Relaxed structures: P-3m1 BaMg2As2(10-11) on Pnma BaH2(001)

3 cells of BaMg2As2(10-11) on 4 of BaH2(001), with [01-1-1] along [1-20]; the film is strained by +0.7% and −4.5% in the plane and +0.8% along its normal. The learned potential PET-MAD placed the film on the substrate, for up to three pairs of terminations. DFT then relaxed up to 6 Å on each side of the interface, with the rest of the substrate held and the rest of the film rigid, and the same atoms of each slab alone.

The interface (42 As, 61 Ba, 80 H and 42 Mg atoms), relaxed in r2SCAN+rVV10:
225
Lattice="8.2546 6.7464 0 -8.2546 6.7464 0 0 0 56" pbc="T T F"
H -7.209 6.551 6.897
H -3.082 6.551 6.897
H 1.045 6.551 6.897
H 5.173 6.551 6.897
Ba -5.153 5.079 7.12
Ba -1.026 5.079 7.12
Ba 3.101 5.079 7.12
Ba -1.026 11.825 7.12
H -1.029 2.511 7.322
H -5.156 9.258 7.322
H -1.029 9.258 7.322
H 3.098 9.258 7.322
H -3.093 4.31 8.481
H 1.034 4.31 8.481
H 5.162 4.31 8.481
H 1.034 11.056 8.481
Ba 1.034 1.731 8.775
Ba -3.093 8.478 8.775
Ba 1.034 8.478 8.775
Ba 5.161 8.478 8.775
H -5.162 6.496 9.381
H -1.035 6.496 9.381
H 3.092 6.496 9.381
H 7.22 6.496 9.381
H -1.035 3.169 10.424
H 3.093 3.169 10.424
H -1.035 9.916 10.424
H 3.093 9.916 10.424
Ba -3.094 5.122 10.946
Ba 1.033 5.122 10.946
Ba 5.16 5.122 10.946
Ba 1.033 11.869 10.946
H 1.031 0.974 11.29
H -3.096 7.721 11.29
H 1.031 7.721 11.29
H 5.159 7.72 11.29
H -5.159 5.764 12.369
H -1.032 5.764 12.369
H 3.095 5.764 12.369
H -1.032 12.511 12.369
Ba -1.032 1.619 12.713
Ba -5.159 8.365 12.713
Ba -1.032 8.365 12.713
Ba 3.095 8.365 12.713
H -3.096 3.572 13.246
H 1.032 3.572 13.246
H -3.096 10.318 13.246
H 1.032 10.318 13.246
H -7.223 6.945 14.307
H -3.096 6.945 14.307
H 1.032 6.945 14.307
H 5.159 6.945 14.307
Ba -5.159 4.992 14.841
Ba -1.032 4.992 14.841
Ba 3.095 4.992 14.841
Ba -1.032 11.738 14.841
H -1.032 2.391 15.185
H -5.159 9.137 15.185
H -1.032 9.137 15.185
H 3.095 9.137 15.185
H -3.096 4.355 16.282
H 1.032 4.355 16.282
H 5.159 4.355 16.282
H 1.032 11.102 16.282
Ba 1.032 1.754 16.627
Ba -3.096 8.501 16.627
Ba 1.032 8.501 16.627
Ba 5.159 8.501 16.627
H -5.159 6.548 17.16
H -1.032 6.548 17.16
H 3.096 6.548 17.16
H 7.223 6.548 17.16
H -1.032 3.174 18.221
H 3.096 3.174 18.221
H -1.032 9.921 18.221
H 3.095 9.921 18.221
Ba -3.096 5.127 18.754
Ba 1.032 5.127 18.754
Ba 5.159 5.127 18.754
Ba 1.032 11.874 18.754
H 1.032 0.982 19.098
H -3.096 7.729 19.098
H 1.032 7.729 19.098
H 5.159 7.728 19.098
H -5.133 5.785 20.132
H -1.055 12.532 20.116
H -1.017 5.671 20.297
H 3.078 5.704 20.264
Ba -1.05 1.652 20.51
Ba -1.05 8.304 20.527
Ba -5.163 8.398 20.495
Ba 3.135 8.334 20.558
H -3.091 3.573 20.981
H -3.082 10.295 21.011
H 1.008 3.571 21.146
H 1.053 10.225 21.284
H -7.248 6.844 21.769
H -2.995 6.939 22.119
H 5.116 6.915 22.105
H 1.001 6.997 22.135
Ba -1.131 11.76 22.538
Ba -4.977 5.051 22.577
Ba 2.991 5.036 22.828
Ba -0.929 4.976 22.895
H -1.141 9.231 22.904
H -1.1 2.306 23.046
H -5.203 9.122 22.971
H 3.311 9.247 22.988
H 5.113 4.33 24.054
Ba 1.046 8.95 24.09
H 1.132 11.687 24.14
Ba 1.005 1.246 24.161
H -3.044 4.25 24.161
H 1.113 3.867 24.389
Ba -3.134 8.53 24.379
H -5.02 6.726 24.624
Ba 5.183 8.341 24.606
H 7.076 6.409 24.716
H 2.847 7.162 24.822
H -0.887 7.304 24.868
Mg -0.974 12.289 26.441
Mg -0.869 7.579 26.775
Ba -5.448 5.47 27.02
Mg -0.794 3.301 27.118
As 0.318 9.965 27.179
As 0.375 0.999 27.344
Ba 2.712 3.347 27.536
As 0.361 5.488 27.558
Ba 2.681 7.652 27.62
As -3.24 3.177 27.771
As 5.052 5.512 27.789
As -3.263 7.774 27.755
Mg -1.982 10.015 28.573
Mg -2.07 5.527 28.699
Mg 6.261 7.665 28.672
Mg 0.824 0.976 30.027
Mg 0.797 10.025 29.961
Mg 0.783 5.496 30.138
As 2.049 3.245 30.812
As -6.204 5.49 30.751
As 2.039 7.759 30.827
Ba -3.899 3.25 31.05
Ba -3.894 7.747 31.034
Ba 4.393 5.491 31.069
As -1.521 9.99 31.249
As -1.571 5.496 31.328
As 6.736 7.748 31.296
Mg -0.29 3.246 32.059
Mg -0.29 7.744 32.059
Mg -0.29 12.242 32.059
Mg 2.468 3.253 33.518
Mg -5.787 5.502 33.518
Mg 2.468 7.75 33.518
As 3.705 5.499 34.316
As -4.55 7.748 34.316
As 3.705 9.997 34.316
Ba -2.211 5.497 34.531
Ba 6.043 7.745 34.531
Ba -2.211 9.994 34.531
As 0.128 3.247 34.748
As 0.128 7.744 34.748
As 0.128 12.242 34.748
Mg 1.364 5.495 35.548
Mg -6.891 7.744 35.548
Mg 1.364 9.993 35.548
Mg 4.122 5.502 37.007
Mg -4.133 7.75 37.007
Mg 4.122 9.999 37.007
As -2.895 5.499 37.805
As 5.359 7.748 37.805
As -2.895 9.997 37.805
Ba -0.557 3.248 38.02
Ba -0.557 7.745 38.02
Ba -0.557 12.243 38.02
As 1.783 5.495 38.236
As -6.472 7.744 38.236
As 1.783 9.993 38.236
Mg 3.018 3.246 39.036
Mg -5.236 5.495 39.036
Mg 3.018 7.744 39.036
Mg -2.478 5.502 40.495
Mg 5.777 7.75 40.495
Mg -2.478 9.999 40.495
As -1.241 3.25 41.293
As -1.241 7.748 41.293
As -1.241 12.245 41.293
Ba 1.097 0.999 41.508
Ba 1.097 5.497 41.508
Ba 1.097 9.994 41.508
As 3.437 3.247 41.725
As -4.818 5.495 41.725
As 3.437 7.744 41.725
Mg -3.582 3.247 42.525
Mg 4.673 5.495 42.525
Mg -3.582 7.744 42.525
Mg -0.824 3.253 43.983
Mg -0.824 7.75 43.983
Mg -0.824 12.248 43.983
As 0.417 1.003 44.726
As 0.417 5.5 44.726
As 0.417 9.998 44.726
Ba 2.776 3.251 44.962
Ba -5.479 5.5 44.962
Ba 2.776 7.749 44.962
As -3.149 3.25 45.272
As 5.106 5.499 45.272
As -3.149 7.748 45.272
Mg -1.899 5.5 46.035
Mg 6.356 7.748 46.035
Mg -1.899 9.997 46.035
Mg 0.943 1.003 47.346
Mg 0.943 5.501 47.346
Mg 0.943 9.998 47.346
As 2.16 3.251 48.177
As -6.095 5.5 48.177
As 2.16 7.749 48.177
Ba -3.841 3.251 48.615
Ba 4.414 5.5 48.615
Ba -3.841 7.748 48.615
As -1.439 5.502 48.728
As 6.815 7.75 48.728
As -1.439 9.999 48.728
Mg -0.195 3.254 49.121
Mg -0.195 7.752 49.121
Mg -0.195 12.25 49.121

The strained slab of P-3m1 BaMg2As2(10-11) alone (42 As, 21 Ba and 42 Mg atoms), relaxed in r2SCAN+rVV10:
105
Lattice="8.2546 6.7464 0 -8.2546 6.7464 0 0 0 35.84" pbc="T T F"
Mg -0.918 3.257 6.838
Mg -0.918 7.755 6.837
Mg -0.918 12.253 6.837
As 0.333 1.009 7.213
As 0.333 5.506 7.213
As 0.333 10.004 7.213
Ba 2.718 3.258 7.347
Ba -5.537 5.506 7.349
Ba 2.717 7.755 7.352
As -3.274 3.257 7.754
As 4.981 5.506 7.754
As -3.274 7.755 7.753
Mg -2.049 5.506 8.582
Mg 6.206 7.755 8.582
Mg -2.049 10.004 8.582
Mg 0.79 1.009 9.909
Mg 0.79 5.506 9.909
Mg 0.79 10.005 9.909
As 2.039 3.258 10.677
As -6.216 5.507 10.677
As 2.038 7.756 10.677
Ba -3.891 3.259 10.975
Ba 4.363 5.507 10.975
Ba -3.891 7.756 10.975
As -1.529 5.507 11.209
As 6.726 7.755 11.209
As -1.529 10.004 11.209
Mg -0.289 3.257 11.962
Mg -0.289 7.755 11.962
Mg -0.289 12.252 11.962
Mg 2.469 3.264 13.421
Mg -5.786 5.512 13.421
Mg 2.469 7.761 13.421
As 3.706 5.51 14.219
As -4.548 7.758 14.219
As 3.706 10.007 14.219
Ba -2.21 5.507 14.434
Ba 6.045 7.756 14.434
Ba -2.21 10.005 14.434
As 0.13 3.257 14.65
As 0.13 7.755 14.65
As 0.13 12.252 14.65
Mg 1.365 5.506 15.45
Mg -6.889 7.755 15.45
Mg 1.365 10.004 15.45
Mg 4.123 5.512 16.909
Mg -4.131 7.761 16.909
Mg 4.123 10.01 16.909
As -2.894 5.51 17.707
As 5.361 7.758 17.707
As -2.894 10.007 17.707
Ba -0.556 3.258 17.922
Ba -0.556 7.756 17.922
Ba -0.556 12.254 17.922
As 1.784 5.506 18.139
As -6.471 7.755 18.139
As 1.784 10.004 18.139
Mg 3.02 3.257 18.939
Mg -5.235 5.506 18.939
Mg 3.02 7.755 18.939
Mg -2.477 5.512 20.397
Mg 5.778 7.761 20.397
Mg -2.477 10.01 20.397
As -1.24 3.261 21.195
As -1.24 7.758 21.195
As -1.24 12.256 21.195
Ba 1.099 1.01 21.411
Ba 1.099 5.507 21.411
Ba 1.099 10.005 21.411
As 3.438 3.257 21.627
As -4.816 5.506 21.627
As 3.438 7.755 21.627
Mg -3.581 3.257 22.427
Mg 4.674 5.506 22.427
Mg -3.581 7.755 22.427
Mg -0.822 3.264 23.886
Mg -0.822 7.761 23.886
Mg -0.823 12.259 23.886
As 0.419 1.014 24.629
As 0.419 5.511 24.629
As 0.419 10.009 24.629
Ba 2.777 3.262 24.864
Ba -5.478 5.511 24.864
Ba 2.777 7.759 24.864
As -3.148 3.261 25.174
As 5.107 5.51 25.174
As -3.148 7.758 25.174
Mg -1.898 5.51 25.938
Mg 6.357 7.759 25.938
Mg -1.898 10.008 25.938
Mg 0.944 1.014 27.249
Mg 0.944 5.511 27.249
Mg 0.944 10.009 27.249
As 2.161 3.262 28.079
As -6.094 5.511 28.079
As 2.161 7.759 28.079
Ba -3.84 3.261 28.518
Ba 4.415 5.51 28.518
Ba -3.84 7.759 28.518
As -1.438 5.512 28.63
As 6.817 7.761 28.63
As -1.438 10.01 28.63
Mg -0.193 3.265 29.023
Mg -0.193 7.763 29.023
Mg -0.193 12.26 29.023
